Relaxed structures from a DFT study of these cases:
- the reaction O-H* + Hf(NMe2)4 → O-Hf(NMe2)3* + HNMe2 (Hf(NMe2)4 = tetrakis(dimethylamido)hafnium) at a full inhibitor layer of acetic acid (bound by AcOH + OH* → C2H3O2* + H2O; 5.6 per nm²), less one molecule per cell, on Cu2O(100) with 5.6 bridging OH per nm² (a model of copper's native oxide)
- the reaction Hf(NMe2)4 → Hf(NMe2)3* + NMe2* (Hf(NMe2)4 = tetrakis(dimethylamido)hafnium) at a full inhibitor layer of acetic acid (bound by AcOH + OH* → C2H3O2* + H2O; 5.6 per nm²), less one molecule per cell, on Cu2O(100) with 5.6 bridging OH per nm² (a model of copper's native oxide)
- the reaction [C2H3O2]* + Hf(NMe2)4 → NMe2* + [C2H3O2]Hf(NMe2)3* (Hf(NMe2)4 = tetrakis(dimethylamido)hafnium) at a full inhibitor layer of acetic acid (bound by AcOH + OH* → C2H3O2* + H2O; 5.6 per nm²), less one molecule per cell, on Cu2O(100) with 5.6 bridging OH per nm² (a model of copper's native oxide)
- tetrakis(dimethylamido)hafnium adsorbed on a full inhibitor layer of acetic acid (bound by AcOH + OH* → C2H3O2* + H2O; 5.6 per nm²), less one molecule per cell, on Cu2O(100) with 5.6 bridging OH per nm² (a model of copper's native oxide)
- the reaction [C2H3O2]* + Hf(NMe2)4 → NMe2* + [C2H3O2]Hf(NMe2)3* (Hf(NMe2)4 = tetrakis(dimethylamido)hafnium) at a full inhibitor layer of acetic acid (bound by AcOH + OH* → C2H3O2* + H2O; 5.6 per nm²) on Cu2O(100) with 5.6 bridging OH per nm² (a model of copper's native oxide)
- tetrakis(dimethylamido)hafnium adsorbed on a full inhibitor layer of acetic acid (bound by AcOH + OH* → C2H3O2* + H2O; 5.6 per nm²) on Cu2O(100) with 5.6 bridging OH per nm² (a model of copper's native oxide)
- the reaction Hf(NMe2)4 → Hf(NMe2)3* + NMe2* (Hf(NMe2)4 = tetrakis(dimethylamido)hafnium) at a full inhibitor layer of acetic acid (bound by AcOH + OH* → C2H3O2* + H2O; 5.6 per nm²) on Cu2O(100) with 5.6 bridging OH per nm² (a model of copper's native oxide)

They can include metastable forms and reference structures, such as a clean host or a free molecule. Learned potentials proposed many of the starting structures, and made any amorphous part.

A slab (C16Cu64H32O48), relaxed in r2SCAN+rVV10 with the first 56 atoms held:
160
Lattice="11.9648 0 0 0 11.9648 0 0 0 25" pbc="T T F"
H 2.984 0.804 6.008
H 8.967 0.816 6.012
H 5.975 3.802 6.002
H 11.955 3.81 6.005
H 2.991 6.791 6.003
H 8.97 6.787 6
H 5.982 9.79 6.003
H 11.963 9.783 6.015
O 5.976 2.989 6.521
O 11.957 2.994 6.521
O 2.989 5.976 6.522
O 8.971 5.975 6.521
O 5.98 8.975 6.521
O 11.962 8.967 6.53
O 2.984 11.954 6.526
O 8.966 11.963 6.525
Cu 1.565 0.014 7.71
Cu 4.402 0.014 7.711
Cu 7.549 0.019 7.712
Cu 10.384 0.017 7.71
Cu 1.411 3.013 7.706
Cu 4.558 3.011 7.706
Cu 7.394 3.013 7.707
Cu 10.54 3.014 7.707
Cu 1.57 6.001 7.707
Cu 4.406 5.999 7.708
Cu 7.552 5.999 7.706
Cu 10.388 6.001 7.708
Cu 1.416 8.988 7.714
Cu 4.563 8.997 7.707
Cu 7.397 8.995 7.708
Cu 10.542 8.988 7.713
O 5.975 0.001 8.656
O 2.984 2.989 8.651
O 8.967 2.991 8.653
O 5.98 5.982 8.652
O 11.962 5.983 8.652
O 2.992 8.972 8.655
O 8.968 8.971 8.656
O 11.957 11.963 8.655
Cu 2.983 1.487 9.713
Cu 5.978 1.505 9.71
Cu 8.969 1.488 9.714
Cu 11.959 1.503 9.708
Cu 2.985 4.491 9.708
Cu 5.98 4.481 9.716
Cu 8.97 4.493 9.71
Cu 11.96 4.482 9.714
Cu 2.989 7.469 9.715
Cu 5.978 7.486 9.708
Cu 8.969 7.469 9.718
Cu 11.961 7.485 9.71
Cu 2.986 10.476 9.71
Cu 5.977 10.463 9.717
Cu 8.969 10.476 9.71
Cu 11.958 10.46 9.715
O 9.018 -0.001 10.783
O 0.056 2.995 10.794
O 5.9 2.992 10.791
O 2.967 5.974 10.78
O 8.995 5.967 10.788
O 5.98 8.973 10.8
O 11.917 8.974 10.797
O 3.004 11.96 10.794
Cu 7.432 2.878 11.794
Cu 10.497 2.918 11.817
Cu 4.463 6.088 11.833
Cu 7.479 6.052 11.825
Cu 7.497 8.915 11.831
Cu 1.455 9.035 11.844
Cu 4.526 11.887 11.823
Cu 10.48 0.02 11.896
Cu 1.522 2.908 11.905
Cu 4.409 2.899 11.877
Cu 1.489 6.034 11.86
Cu 10.478 5.979 11.877
Cu 10.417 8.946 11.866
Cu 4.49 9.012 11.874
Cu 7.558 11.851 11.889
Cu 1.574 0.023 11.953
O 8.957 2.676 12.792
O 0.028 0.132 12.944
O 0.015 6.087 12.941
O 5.972 6.222 12.858
O 8.939 8.898 12.937
O 2.961 9.149 12.878
O 6.024 11.717 12.879
O 2.973 2.723 13.004
Cu 5.914 4.547 13.625
Cu 9.115 10.759 13.564
Cu 8.94 4.304 13.655
Cu 2.961 7.522 13.737
Cu 3.381 0.937 13.78
Cu 5.994 1.381 13.756
Cu 2.965 4.366 13.799
Cu 11.807 4.518 13.861
Cu 8.884 7.336 13.864
Cu 11.658 10.593 13.933
Cu 11.689 1.591 13.994
Cu 11.751 7.598 13.95
Cu 8.859 1.302 14.06
Cu 5.717 7.59 14.08
Cu 2.522 10.478 14.089
Cu 5.187 10.904 14.304
O 5.953 2.988 14.684
O 8.819 5.761 14.832
O 2.881 5.951 14.764
O 11.587 3.095 15.041
O 11.508 9.093 15.015
O 8.208 10.494 15.279
O 2.962 1.127 15.682
O 1.852 11.149 15.682
O 8.592 0.669 15.792
O 5.59 8.239 15.79
C 5.724 3.301 15.968
O 4.761 10.318 16
C 8.483 5.373 16.07
C 2.647 6.182 16.059
C 8.275 11.44 16.101
C 2.282 0.234 16.252
C 11.37 3.413 16.328
O 8.463 4.191 16.345
O 5.467 4.453 16.259
C 11.245 9.264 16.323
H 2.465 4.056 16.41
O 2.527 7.331 16.447
C 5.1 9.186 16.459
H 5.319 1.296 16.586
H 10.983 7.143 16.634
O 11.467 4.567 16.689
H 8.424 7.447 16.684
O 10.965 10.36 16.756
H 11.337 1.313 16.85
C 5.856 2.178 16.94
H 6.919 1.933 17.008
C 2.566 4.992 16.961
C 8.096 6.463 17.017
H 7.004 6.463 17.062
C 11.376 8.022 17.147
H 9.881 2.236 17.197
C 10.973 2.275 17.21
H 0.478 7.838 17.304
H 3.493 4.952 17.535
C 7.922 11.179 17.535
H 1.722 5.123 17.635
C 1.975 0.378 17.713
H 6.859 11.393 17.671
H 8.102 10.134 17.778
H 5.483 2.486 17.913
C 4.876 8.95 17.922
H 1.947 1.426 18.002
H 8.485 6.233 18.008
H 3.905 8.46 18.02
H 1.044 11.834 17.958
H 10.884 8.159 18.107
H 11.303 2.467 18.229
H 8.494 11.828 18.194
H 5.635 8.279 18.319
H 2.786 11.856 18.262
H 4.86 9.888 18.472

A slab (C16Cu64H32O48), relaxed in r2SCAN+rVV10 with the first 56 atoms held:
160
Lattice="11.9648 0 0 0 11.9648 0 0 0 25" pbc="T T F"
H 2.984 0.804 6.008
H 8.967 0.816 6.012
H 5.975 3.802 6.002
H 11.955 3.81 6.005
H 2.991 6.791 6.003
H 8.97 6.787 6
H 5.982 9.79 6.003
H 11.963 9.783 6.015
O 5.976 2.989 6.521
O 11.957 2.994 6.521
O 2.989 5.976 6.522
O 8.971 5.975 6.521
O 5.98 8.975 6.521
O 11.962 8.967 6.53
O 2.984 11.954 6.526
O 8.966 11.963 6.525
Cu 1.565 0.014 7.71
Cu 4.402 0.014 7.711
Cu 7.549 0.019 7.712
Cu 10.384 0.017 7.71
Cu 1.411 3.013 7.706
Cu 4.558 3.011 7.706
Cu 7.394 3.013 7.707
Cu 10.54 3.014 7.707
Cu 1.57 6.001 7.707
Cu 4.406 5.999 7.708
Cu 7.552 5.999 7.706
Cu 10.388 6.001 7.708
Cu 1.416 8.988 7.714
Cu 4.563 8.997 7.707
Cu 7.397 8.995 7.708
Cu 10.542 8.988 7.713
O 5.975 0.001 8.656
O 2.984 2.989 8.651
O 8.967 2.991 8.653
O 5.98 5.982 8.652
O 11.962 5.983 8.652
O 2.992 8.972 8.655
O 8.968 8.971 8.656
O 11.957 11.963 8.655
Cu 2.983 1.487 9.713
Cu 5.978 1.505 9.71
Cu 8.969 1.488 9.714
Cu 11.959 1.503 9.708
Cu 2.985 4.491 9.708
Cu 5.98 4.481 9.716
Cu 8.97 4.493 9.71
Cu 11.96 4.482 9.714
Cu 2.989 7.469 9.715
Cu 5.978 7.486 9.708
Cu 8.969 7.469 9.718
Cu 11.961 7.485 9.71
Cu 2.986 10.476 9.71
Cu 5.977 10.463 9.717
Cu 8.969 10.476 9.71
Cu 11.958 10.46 9.715
O 9.019 -0.001 10.783
O 0.055 2.995 10.794
O 5.901 2.992 10.791
O 2.967 5.974 10.781
O 8.996 5.967 10.788
O 5.979 8.973 10.8
O 11.917 8.975 10.797
O 3.004 11.96 10.794
Cu 7.433 2.879 11.795
Cu 10.497 2.919 11.818
Cu 4.462 6.086 11.834
Cu 7.48 6.051 11.825
Cu 7.496 8.914 11.83
Cu 1.455 9.035 11.844
Cu 4.525 11.886 11.823
Cu 10.48 0.02 11.897
Cu 1.522 2.909 11.904
Cu 4.41 2.901 11.877
Cu 1.489 6.032 11.861
Cu 10.478 5.978 11.878
Cu 10.418 8.946 11.866
Cu 4.491 9.012 11.876
Cu 7.559 11.851 11.889
Cu 1.574 0.023 11.954
O 8.957 2.675 12.793
O 0.028 0.132 12.945
O 0.015 6.084 12.942
O 5.972 6.221 12.858
O 8.939 8.896 12.936
O 2.961 9.148 12.879
O 6.025 11.717 12.879
O 2.972 2.724 13.003
Cu 5.917 4.545 13.625
Cu 9.115 10.757 13.564
Cu 8.939 4.303 13.656
Cu 2.959 7.521 13.739
Cu 3.381 0.939 13.779
Cu 5.995 1.381 13.756
Cu 2.962 4.367 13.799
Cu 11.804 4.515 13.862
Cu 8.884 7.335 13.864
Cu 11.753 7.596 13.95
Cu 11.66 10.592 13.933
Cu 11.688 1.59 13.994
Cu 8.862 1.3 14.06
Cu 5.713 7.59 14.079
Cu 2.524 10.479 14.089
Cu 5.189 10.905 14.305
O 5.956 2.987 14.685
O 8.817 5.76 14.833
O 2.88 5.95 14.766
O 11.582 3.093 15.042
O 11.511 9.091 15.015
O 8.209 10.493 15.28
O 2.963 1.129 15.682
O 1.855 11.151 15.681
O 8.596 0.667 15.793
O 5.585 8.237 15.791
C 5.727 3.301 15.97
O 4.762 10.32 16.001
C 8.483 5.375 16.072
C 2.644 6.182 16.06
C 8.278 11.439 16.101
C 2.284 0.236 16.251
C 11.37 3.412 16.33
O 8.465 4.193 16.35
O 5.47 4.453 16.261
C 11.246 9.263 16.322
H 2.466 4.056 16.413
O 2.52 7.331 16.447
C 5.097 9.186 16.46
H 5.327 1.294 16.586
H 10.98 7.142 16.631
O 11.47 4.566 16.689
H 8.421 7.449 16.681
O 10.968 10.36 16.755
H 11.331 1.313 16.854
C 5.861 2.178 16.941
H 6.924 1.937 17.012
C 2.567 4.992 16.963
C 8.095 6.466 17.018
H 7.003 6.463 17.064
C 11.371 8.021 17.146
H 9.88 2.242 17.205
C 10.972 2.276 17.214
H 0.472 7.836 17.308
H 3.495 4.954 17.535
C 7.923 11.178 17.535
H 1.724 5.122 17.639
C 1.976 0.379 17.712
H 6.859 11.391 17.669
H 8.104 10.133 17.779
H 5.484 2.484 17.914
C 4.872 8.95 17.922
H 1.949 1.427 18.003
H 8.485 6.238 18.009
H 3.895 8.468 18.019
H 1.045 11.836 17.957
H 10.875 8.158 18.104
H 11.307 2.469 18.232
H 8.494 11.828 18.195
H 5.625 8.272 18.319
H 2.786 11.855 18.261
H 4.863 9.887 18.473

A slab (C24Cu64H56HfN4O48), relaxed in r2SCAN+rVV10 with the first 56 atoms held:
197
Lattice="11.9648 0 0 0 11.9648 0 0 0 32.5" pbc="T T F"
H 2.984 0.804 6.008
H 8.967 0.816 6.012
H 5.975 3.802 6.002
H 11.955 3.81 6.005
H 2.991 6.791 6.003
H 8.97 6.787 6
H 5.982 9.79 6.003
H 11.963 9.783 6.015
O 5.976 2.989 6.521
O 11.957 2.994 6.521
O 2.989 5.976 6.522
O 8.971 5.975 6.521
O 5.98 8.975 6.521
O 11.962 8.967 6.53
O 2.984 11.954 6.526
O 8.966 11.963 6.525
Cu 1.565 0.014 7.71
Cu 4.402 0.014 7.711
Cu 7.549 0.019 7.711
Cu 10.384 0.017 7.71
Cu 1.411 3.013 7.706
Cu 4.558 3.011 7.706
Cu 7.394 3.013 7.707
Cu 10.54 3.014 7.707
Cu 1.57 6.001 7.707
Cu 4.406 5.999 7.708
Cu 7.552 5.999 7.706
Cu 10.388 6.001 7.708
Cu 1.416 8.988 7.714
Cu 4.563 8.997 7.707
Cu 7.397 8.995 7.708
Cu 10.542 8.988 7.713
O 5.975 0.001 8.656
O 2.984 2.989 8.651
O 8.967 2.991 8.653
O 5.98 5.982 8.652
O 11.962 5.983 8.652
O 2.992 8.972 8.655
O 8.968 8.971 8.656
O 11.957 11.963 8.655
Cu 2.983 1.487 9.713
Cu 5.978 1.505 9.71
Cu 8.969 1.488 9.714
Cu 11.959 1.503 9.708
Cu 2.985 4.491 9.708
Cu 5.98 4.481 9.716
Cu 8.97 4.493 9.71
Cu 11.96 4.482 9.714
Cu 2.989 7.469 9.715
Cu 5.978 7.486 9.708
Cu 8.969 7.469 9.718
Cu 11.961 7.485 9.71
Cu 2.986 10.476 9.71
Cu 5.977 10.463 9.717
Cu 8.969 10.476 9.71
Cu 11.958 10.46 9.715
O 2.894 0.006 10.767
O 9.006 0.002 10.776
O 0.045 2.986 10.785
O 5.978 2.977 10.798
O 3.049 5.985 10.78
O 9.058 5.977 10.781
O 0.205 8.974 10.788
O 5.655 8.962 10.786
Cu 7.293 8.93 11.62
Cu 10.52 8.99 11.595
Cu 7.538 2.98 11.802
Cu 4.6 5.838 11.769
Cu 1.552 6.162 11.834
Cu 4.412 11.873 11.806
Cu 7.467 11.893 11.791
Cu 10.51 3.032 11.85
Cu 1.534 3.073 11.868
Cu 4.47 3.055 11.868
Cu 7.564 5.842 11.854
Cu 10.548 6.053 11.869
Cu 1.445 11.911 11.911
Cu 10.43 11.927 11.935
Cu 1.763 8.98 11.968
Cu 4.134 9.033 12.073
O 8.909 9.112 12.47
O 5.938 11.685 12.74
O 9.018 3.065 12.887
O 2.996 3.204 12.946
O 6.048 5.651 12.874
O 0.088 6.186 12.938
O 11.914 11.852 12.991
Cu 2.931 1.237 13.387
Cu 8.836 1.226 13.528
Cu 8.895 7.55 13.475
Cu 2.994 4.915 13.637
Cu 6.27 7.387 13.609
Cu 3.022 10.639 13.568
Cu 8.848 10.618 13.615
Cu 6.157 1.235 13.681
Cu 0.032 4.479 13.658
Cu 0.129 1.505 13.801
Cu 9.184 4.68 13.834
Cu 11.627 7.778 13.765
O 5.347 9.024 13.844
Cu 0.713 10.227 13.79
Cu 6.266 4.144 13.879
Cu 2.221 8.411 14.32
O 3.194 6.549 14.608
O 11.049 9.316 14.655
O 6.37 2.612 14.914
O 0.05 3.024 14.889
O 9.045 6.32 14.909
C 5.272 9.758 14.898
O 4.389 10.637 15.025
O 3.414 1.585 15.216
O 9.215 1.151 15.457
O 8.741 10.949 15.463
O 6.927 6.648 15.556
H 7.245 9.369 15.568
O 10.101 3.856 15.685
H 3.849 4.326 15.75
H 0.831 6.59 15.683
C 11.057 3.112 15.822
C 8.082 6.297 15.813
C 3.751 6.495 15.787
C 10.994 9.638 15.927
C 6.25 9.494 15.985
C 9.01 0.069 16.057
H 6.751 0.344 16.123
H 1.193 4.902 16.06
O 1.62 8.668 16.136
C 2.682 1.333 16.204
C 6.371 2.444 16.236
Cu 1.827 10.48 16.183
O 1.832 0.398 16.266
C 4.198 5.184 16.33
H 5.289 5.178 16.348
O 11.527 10.67 16.331
H 5.1 0.756 16.405
C 0.69 5.813 16.437
H 5.97 8.55 16.449
H 9.257 8.523 16.407
H 11.58 5.585 16.482
O 3.923 7.526 16.46
C 6.116 1.035 16.673
H 6.259 10.293 16.721
C 10.248 8.706 16.819
H 11.643 1.334 16.86
H 10.786 7.756 16.852
O 6.537 3.367 17.006
C 11.32 2.352 17.075
H 2.33 3.221 17.069
C 8.457 5.857 17.191
H 8.034 4.863 17.349
H 9.534 5.814 17.324
C 2.795 2.281 17.369
H 3.863 5.112 17.367
C 9.044 0.026 17.561
H 3.84 2.505 17.584
H 0.17 2.854 17.601
H 6.272 0.934 17.745
H 10.433 2.368 17.699
N 1.204 6.239 17.713
H 4.375 10.425 17.698
H 10.167 9.116 17.821
H 7.993 6.533 17.91
H 8.41 11.183 17.925
H 10.069 11.787 17.872
H 8.726 0.978 17.979
Hf 2.24 8.002 18.051
N 2.33 10.3 18.166
H 3.668 11.958 18.223
H 2.294 1.906 18.258
H 5.374 8.536 18.292
C 3.653 10.874 18.378
H 1.222 0.114 18.475
H 1.469 4.346 18.642
H 11.782 4.978 18.694
C 0.879 5.27 18.736
H 5.818 6.909 18.813
H 0.362 10.57 18.847
C 1.326 11.073 18.889
H 11.22 7.319 19.059
C 5.241 7.808 19.087
N 3.846 7.508 19.3
H 3.977 10.686 19.411
H 1.071 5.675 19.728
N 1.002 8.229 19.769
C 11.58 7.87 19.925
H 1.625 11.167 19.94
H 5.703 8.222 19.998
H 10.939 8.761 20.058
H 4.274 5.677 20.273
C 3.732 6.623 20.442
H 2.693 6.385 20.657
H 11.42 7.248 20.821
H 2.513 9.149 20.901
C 1.476 8.824 20.996
H 4.164 7.077 21.348
H 0.861 9.686 21.303
H 1.427 8.105 21.831

A slab (C24Cu64H56HfN4O48), relaxed in r2SCAN+rVV10 with the first 56 atoms held:
197
Lattice="11.9648 0 0 0 11.9648 0 0 0 32.5" pbc="T T F"
H 2.984 0.804 6.008
H 8.967 0.816 6.012
H 5.975 3.802 6.002
H 11.955 3.81 6.005
H 2.991 6.791 6.003
H 8.97 6.787 6
H 5.982 9.79 6.003
H 11.963 9.783 6.015
O 5.976 2.989 6.521
O 11.957 2.994 6.521
O 2.989 5.976 6.522
O 8.971 5.975 6.521
O 5.98 8.975 6.521
O 11.962 8.967 6.53
O 2.984 11.954 6.526
O 8.966 11.963 6.525
Cu 1.565 0.014 7.71
Cu 4.402 0.014 7.711
Cu 7.549 0.019 7.711
Cu 10.384 0.017 7.71
Cu 1.411 3.013 7.706
Cu 4.558 3.011 7.706
Cu 7.394 3.013 7.707
Cu 10.54 3.014 7.707
Cu 1.57 6.001 7.707
Cu 4.406 5.999 7.708
Cu 7.552 5.999 7.706
Cu 10.388 6.001 7.708
Cu 1.416 8.988 7.714
Cu 4.563 8.997 7.707
Cu 7.397 8.995 7.708
Cu 10.542 8.988 7.713
O 5.975 0.001 8.656
O 2.984 2.989 8.651
O 8.967 2.991 8.653
O 5.98 5.982 8.652
O 11.962 5.983 8.652
O 2.992 8.972 8.655
O 8.968 8.971 8.656
O 11.957 11.963 8.655
Cu 2.983 1.487 9.713
Cu 5.978 1.505 9.71
Cu 8.969 1.488 9.714
Cu 11.959 1.503 9.708
Cu 2.985 4.491 9.708
Cu 5.98 4.481 9.716
Cu 8.97 4.493 9.71
Cu 11.96 4.482 9.714
Cu 2.989 7.469 9.715
Cu 5.978 7.486 9.708
Cu 8.969 7.469 9.718
Cu 11.961 7.485 9.71
Cu 2.986 10.476 9.71
Cu 5.977 10.463 9.717
Cu 8.969 10.476 9.71
Cu 11.958 10.46 9.715
O 2.879 0.005 10.77
O 9.039 0.001 10.775
O 0.051 2.986 10.783
O 6.031 2.979 10.792
O 3.006 5.984 10.779
O 9.048 5.978 10.781
O 0.184 8.975 10.793
O 5.663 8.962 10.79
Cu 7.296 8.936 11.636
Cu 10.51 9.002 11.623
Cu 1.556 3.023 11.847
Cu 4.514 3.034 11.842
Cu 7.593 2.99 11.796
Cu 4.56 5.861 11.761
Cu 7.538 5.877 11.836
Cu 1.496 6.177 11.817
Cu 4.412 11.848 11.784
Cu 7.484 11.88 11.768
Cu 10.545 3.043 11.881
Cu 10.523 6.06 11.885
Cu 1.433 11.896 11.926
Cu 1.759 8.995 11.954
Cu 10.45 11.922 11.953
Cu 4.134 8.996 12.078
O 8.904 9.121 12.514
O 5.947 11.657 12.705
O 3.035 3.122 12.912
O 9.053 3.081 12.913
O 6.017 5.696 12.854
O 0.054 6.199 12.956
O 11.915 11.852 13.037
Cu 2.953 1.182 13.397
Cu 8.824 1.218 13.489
Cu 2.898 4.854 13.545
Cu 8.844 7.551 13.505
Cu 6.156 1.217 13.628
Cu 6.213 7.412 13.614
Cu 3.033 10.61 13.565
Cu 0.229 4.483 13.654
Cu 8.831 10.629 13.652
Cu 0.228 1.511 13.826
Cu 6.291 4.163 13.811
Cu 9.083 4.697 13.839
Cu 11.601 7.784 13.793
Cu 0.725 10.215 13.82
O 5.369 9.067 13.898
Cu 2.237 8.386 14.287
O 3.1 6.475 14.555
O 11.095 9.324 14.728
O 6.37 2.616 14.831
O 0.284 3.032 14.93
O 8.917 6.295 14.922
C 5.262 9.786 14.957
O 4.364 10.653 15.065
O 3.37 1.495 15.243
O 9.317 1.228 15.413
O 8.74 11.045 15.481
O 10.425 4.116 15.583
H 3.771 4.197 15.567
O 6.815 6.672 15.591
C 3.744 6.367 15.675
H 7.188 9.274 15.686
C 11.265 3.255 15.804
C 7.951 6.263 15.829
C 9.063 0.172 16.042
C 10.918 9.554 16.006
H 6.78 0.363 16.092
C 4.183 5.028 16.144
H 5.275 4.989 16.1
H 9.06 8.548 16.1
O 1.767 8.654 16.149
C 6.212 9.541 16.079
O 1.66 0.429 16.229
C 2.563 1.318 16.189
C 6.421 2.464 16.155
H 0.576 6.633 16.215
Cu 1.784 10.507 16.189
H 5.125 0.805 16.316
H 1.025 4.943 16.412
O 4.021 7.37 16.361
C 6.138 1.071 16.612
O 11.499 10.471 16.581
C 9.96 8.645 16.702
H 5.838 8.693 16.655
H 6.3 10.412 16.72
H 10.409 7.653 16.786
O 6.645 3.393 16.902
H 11.713 1.52 16.991
H 2.204 3.233 16.969
C 0.741 5.855 16.968
C 11.33 2.532 17.105
H 9.195 5.126 17.144
H 3.911 4.933 17.196
C 8.344 5.798 17.195
C 2.658 2.304 17.319
C 9.092 0.164 17.547
H 3.701 2.524 17.547
H 11.748 5.628 17.469
H 10.344 2.544 17.558
H 6.264 0.986 17.689
H 7.499 5.321 17.68
H 9.709 9.027 17.689
H 3.73 0.127 17.813
H 0.049 3.088 17.753
H 8.617 6.686 17.772
H 8.766 1.125 17.94
N 1.765 6.244 17.89
H 5.542 6.626 17.911
H 4.537 10.525 17.869
H 8.456 11.331 17.927
H 10.115 11.933 17.872
Hf 2.648 8.197 17.959
H 2.136 1.968 18.21
N 2.455 10.43 18.173
H 11.804 8.591 18.344
C 3.733 11.117 18.304
H 1.376 0.211 18.684
H 1.966 4.324 18.74
C 5.605 7.186 18.839
H 6.513 7.813 18.786
H 0.473 10.677 18.843
C 1.812 5.37 19.032
C 1.452 11.125 18.977
N 4.422 7.987 19.055
C 11.949 8.279 19.378
H 3.962 11.299 19.361
H 11.455 7.299 19.51
H 0.867 5.392 19.607
H 2.624 5.654 19.705
H 5.769 6.478 19.668
N 1.383 8.218 19.694
H 11.409 8.994 20.021
H 1.724 11.085 20.04
H 5.488 9.45 20.152
C 4.619 8.778 20.253
H 3.748 9.396 20.481
C 1.581 7.896 21.075
H 4.818 8.144 21.132
H 2.618 7.645 21.286
H 0.954 7.041 21.381
H 1.289 8.737 21.73
